Relaxed surfaces of La6Th2Te5O8 (I4/mmm)

Miller indices refer to the conventional cell with roughly a = 4.1 Å, c = 55.3 Å. A slab's termination, or an adsorbate's site, needn't be the most stable one. Unless it was free, the lattice is the bulk crystal's, which may come from another functional.

A (103) slab (18 La, 24 O, 15 Te and 6 Th atoms), relaxed in r2SCAN with the first 24 atoms held:
63
Lattice="4.1279 0 0 -2.0639 28.2698 0 0 0 27.4113" pbc="T T F"
La 0 23.061 11.536
O 0 15.026 11.848
La 0 5.758 11.882
O 2.064 6.915 12.142
La 2.064 16.183 12.107
La 0 27.15 12.454
O 0 0.048 12.716
Te 0 9.652 12.757
La 2.064 20.273 13.026
O 0 21.441 13.288
Te 2.064 3.259 13.437
Th 0 13.308 13.577
O 2.064 14.574 13.861
Te 2.064 24.653 14.009
O 0 6.463 14.156
Th 2.064 7.729 14.44
Te 0 17.777 14.581
O 0 27.866 14.73
La 0 0.764 14.992
Te 2.064 11.385 15.261
O 2.064 20.989 15.302
La 0 22.157 15.564
La 0 4.853 15.91
O 0 14.122 15.875
O 0 15.52 7.953
La 0 6.655 8.133
La 2.064 16.604 8.097
O 2.064 7.607 8.335
Te 0 10.771 8.512
O 0 0.55 8.711
La 0 27.821 8.662
La 2.064 21.218 9.088
O 0 22.106 9.297
Te 2.064 4.203 9.385
Th 0 13.916 9.69
O 2.064 15.139 9.786
Te 2.064 25.48 9.958
Te 0 18.52 10.094
O 0 7.509 10.171
Th 2.064 8.804 10.326
O 2.064 0.506 10.685
La 0 1.678 10.834
Te 2.064 12.153 11.309
O 2.064 21.837 11.256
O 2.064 6.076 16.186
La 2.064 15.312 16.3
La 0 26.256 16.628
Te 0 8.932 16.683
O 2.064 27.456 16.768
La 2.064 19.347 17.246
O 0 20.616 17.346
Te 2.064 2.476 17.438
Th 0 12.4 17.539
O 2.064 13.383 17.788
Te 2.064 23.859 18.026
O 0 6.086 18.276
Th 2.064 7.079 18.266
Te 0 16.959 18.343
O 0 27.423 18.748
La 0 0.133 18.792
O 2.064 20.535 19.344
La 0 21.499 19.386
Te 2.064 10.142 19.593
